Relaxed structures: In0.25Ga0.75As/In0.5625Al0.4375P on In0.5625Al0.4375P(001)

Each layer is strained to the substrate's lattice, and an alloy is one quasirandom cell.

A superlattice of the two layers (Al11As24Ga17In20P24), relaxed in r2SCAN:
96
Lattice="8.0624 0 0 0 8.0624 0 0 0 34.5031" pbc="T T T"
Ga 4.086 4.041 0.711
Ga 8.006 4.04 0.684
Ga 4.096 8.049 0.717
In 8.004 8.043 0.651
As 2.007 4.028 1.995
As 2.097 0.001 2.067
As 6.052 4.038 2.209
As 5.975 8.056 2.283
In 2.023 2.035 3.643
In 2.024 6.026 3.638
Ga 6.035 2.031 3.668
Ga 6.036 6.031 3.652
As 7.961 6.045 5.138
As 4.116 2.023 5.181
As 7.975 2.015 5.166
As 4.131 6.036 5.154
Ga 4.078 4.044 6.554
Ga 8.01 4.045 6.555
Ga 4.08 8.045 6.557
Ga 8.013 8.046 6.555
As 2.023 4.116 7.877
As 2.015 7.973 7.897
As 6.047 0 8.028
As 6.033 4.03 8.01
In 2.033 2.024 9.412
Ga 6.035 2.027 9.418
Ga 2.031 6.031 9.393
Ga 6.038 6.035 9.413
As 4.048 6.048 10.847
As 8.055 5.969 10.785
As 4.139 2.012 10.935
As 7.959 2.094 10.875
Ga 4.077 4.048 12.294
Ga 8.006 4.051 12.3
Ga 4.089 8.044 12.304
In 8.007 8.039 12.357
As 2.014 4.033 13.598
As 2.138 0.001 13.718
As 6.034 4.052 13.8
As 5.923 8.055 13.919
In 2.061 2.055 15.27
Ga 5.996 2.053 15.277
In 2.064 6.011 15.271
Ga 5.997 6.021 15.276
As 7.966 2 16.703
As 7.96 6.065 16.686
As 4.136 5.937 16.835
As 4.124 2.127 16.852
In 8.01 4.044 18.287
In 4.079 8.052 18.349
In 8.003 8.051 18.347
Al 4.084 4.045 18.353
P 2.098 4.125 19.65
P 5.963 4.028 19.802
P 2.009 7.975 19.809
P 6.043 0.007 19.959
Al 2.026 5.996 21.107
In 2.026 2.071 21.158
Al 6.034 2.067 21.171
Al 6.034 6 21.151
P 0.006 5.931 22.417
P 4.022 5.941 22.435
P 7.953 2.124 22.549
P 4.14 2.117 22.569
Al 4.058 4.069 23.9
Al 8.033 4.068 23.895
In 4.062 8.021 23.9
In 8.025 8.021 23.9
P 2.015 4.039 25.142
P 6.045 4.152 25.255
P 2.02 0.005 25.352
P 6.034 7.959 25.465
In 2.033 2.083 26.767
In 6.032 2.08 26.769
In 2.032 5.991 26.768
Al 6.035 5.997 26.766
P 7.955 6.017 28.132
P 4.144 5.928 28.202
P 0.004 2.033 28.255
P 4.03 2.125 28.325
Al 4.06 4.067 29.671
In 8.031 4.067 29.73
In 4.062 8.02 29.668
In 8.03 8.017 29.684
P 2.141 4.156 31.055
P 5.915 4.037 31.151
P 2.021 7.942 31.162
P 6.04 8.058 31.256
Al 6.009 2.049 32.478
In 2.064 2.05 32.485
Al 2.061 6.012 32.52
Al 6.012 6.015 32.489
P 8.045 5.924 33.736
P 7.952 2.13 33.802
P 4.154 2.012 33.94
P 4.063 6.046 33.874
